Relaxed structures: P63/mcm Mn5Ge3(10-10) on Fd-3m C(110)

1 cell of Mn5Ge3(10-10) on 4 of C(110), with [0001] along [1-10]; the film is strained by +1.1% and −0.7% in the plane and −0.2% along its normal. The learned potential PET-MAD placed the film on the substrate, for up to three pairs of terminations. DFT then relaxed up to 6 Å on each side of the interface, with the rest of the substrate held and the rest of the film rigid, and the same atoms of each slab alone.

The interface (88 C, 12 Ge, 8 H and 20 Mn atoms), relaxed in r2SCAN+rVV10:
128
Lattice="5.0329 0 0 0 7.1176 0 0 0 40.32" pbc="T T F"
H 2.515 1.197 7.156
H 5.032 1.197 7.156
H 1.258 3.25 7.157
H 3.774 3.25 7.157
H 2.515 4.755 7.156
H 5.032 4.755 7.156
H 1.258 6.809 7.157
H 3.774 6.809 7.157
C 0 1.797 8.068
C 2.516 1.797 8.068
C 1.258 2.65 8.068
C 3.775 2.65 8.068
C 0 5.356 8.068
C 2.516 5.356 8.068
C 1.258 6.209 8.068
C 3.775 6.209 8.068
C 1.258 0.003 9.296
C 3.774 0.003 9.296
C 0 0.886 9.297
C 2.516 0.886 9.297
C 1.258 3.561 9.296
C 3.774 3.561 9.296
C 0 4.444 9.297
C 2.516 4.444 9.297
C 0 1.778 10.553
C 2.517 1.778 10.553
C 1.258 2.669 10.552
C 3.774 2.669 10.552
C 0 5.337 10.553
C 2.517 5.337 10.553
C 1.258 6.228 10.552
C 3.774 6.228 10.552
C 1.258 0 11.807
C 3.775 0 11.807
C 0 0.89 11.807
C 2.517 0.89 11.807
C 1.258 3.559 11.807
C 3.775 3.559 11.807
C 0 4.449 11.807
C 2.517 4.449 11.807
C 0 1.779 13.065
C 2.517 1.779 13.065
C 1.258 2.669 13.065
C 3.775 2.669 13.065
C 0 5.338 13.065
C 2.517 5.338 13.065
C 1.258 6.228 13.065
C 3.775 6.228 13.065
C 1.258 0 14.323
C 3.775 0 14.323
C 0 0.89 14.323
C 2.517 0.89 14.323
C 1.258 3.559 14.323
C 3.775 3.559 14.323
C 0 4.449 14.323
C 2.517 4.449 14.323
C 0 1.779 15.581
C 2.517 1.779 15.581
C 1.258 2.669 15.581
C 3.775 2.669 15.581
C 0 5.338 15.581
C 2.517 5.338 15.581
C 1.258 6.228 15.581
C 3.775 6.228 15.581
C 1.258 0 16.84
C 3.775 0 16.84
C 0 0.89 16.84
C 2.517 0.89 16.84
C 1.258 3.559 16.84
C 3.775 3.559 16.84
C 0 4.449 16.84
C 2.517 4.449 16.84
C 0.005 1.779 18.095
C 2.521 1.78 18.096
C 1.264 2.663 18.092
C 3.779 2.661 18.09
C 0 5.343 18.1
C 2.517 5.337 18.105
C 1.263 6.229 18.098
C 3.771 6.231 18.101
C 5.031 4.42 19.341
C 1.264 0.03 19.364
C 3.772 0.034 19.366
C 0.003 0.876 19.365
C 2.517 0.917 19.37
C 3.783 3.545 19.352
C 1.253 3.552 19.35
C 2.52 4.403 19.381
C 0 5.386 20.534
C 1.27 6.173 20.515
C 3.763 6.173 20.514
C 0 1.759 20.587
C 2.515 1.869 20.619
C 1.213 2.655 20.581
C 3.819 2.653 20.585
C 2.516 5.373 20.55
Ge 5.032 3.684 22.04
Ge 2.516 0.796 22.257
Mn 1.252 5.858 22.461
Mn 3.78 5.858 22.461
Mn 0 1.206 22.692
Mn 2.515 3.286 23.058
Mn 5.032 4.058 24.475
Ge 2.516 5.278 24.575
Ge 0 6.705 24.559
Mn 2.516 0.843 24.651
Mn 0 1.59 26.038
Mn 2.516 3.364 26.117
Mn 1.261 6.044 26.645
Mn 3.771 6.044 26.645
Ge 0 3.879 26.993
Ge 2.516 1.089 27.065
Ge 0 0.344 28.347
Ge 2.516 4.651 28.347
Mn 1.258 2.497 28.728
Mn 3.774 2.497 28.728
Mn 0 5.197 29.297
Mn 2.516 6.915 29.297
Mn 0 0.656 30.792
Ge 2.516 1.749 30.792
Ge 0 3.246 30.792
Mn 2.516 4.338 30.792
Mn 0 5.197 32.286
Mn 2.516 6.915 32.286
Mn 1.258 2.497 32.856
Mn 3.774 2.497 32.856
Ge 0 0.344 33.237
Ge 2.516 4.651 33.237

The strained slab of P63/mcm Mn5Ge3(10-10) alone (12 Ge and 20 Mn atoms), relaxed in r2SCAN+rVV10:
32
Lattice="5.0329 0 0 0 7.1176 0 0 0 25.6" pbc="T T F"
Ge 2.516 0.585 7.037
Ge 5.032 3.485 7.037
Mn 1.258 5.594 7.559
Mn 3.774 5.594 7.558
Mn 5.032 1.202 8.084
Mn 2.516 2.869 8.084
Mn 2.516 0.378 9.649
Mn 5.032 3.692 9.649
Ge 2.516 4.828 9.65
Ge 5.032 6.36 9.65
Mn 5.032 1.163 11.192
Mn 2.516 2.907 11.192
Mn 1.258 5.594 11.73
Mn 3.774 5.594 11.73
Ge 2.516 0.632 12.126
Ge 5.032 3.438 12.126
Ge 2.516 4.189 13.451
Ge 5.032 6.999 13.451
Mn 1.258 2.035 13.832
Mn 3.774 2.035 13.832
Mn 5.032 4.735 14.402
Mn 2.516 6.453 14.402
Mn 5.032 0.194 15.896
Ge 2.516 1.287 15.896
Ge 5.032 2.784 15.896
Mn 2.516 3.876 15.896
Mn 5.032 4.735 17.391
Mn 2.516 6.453 17.391
Mn 1.258 2.035 17.961
Mn 3.774 2.035 17.961
Ge 2.516 4.189 18.342
Ge 5.032 6.999 18.342
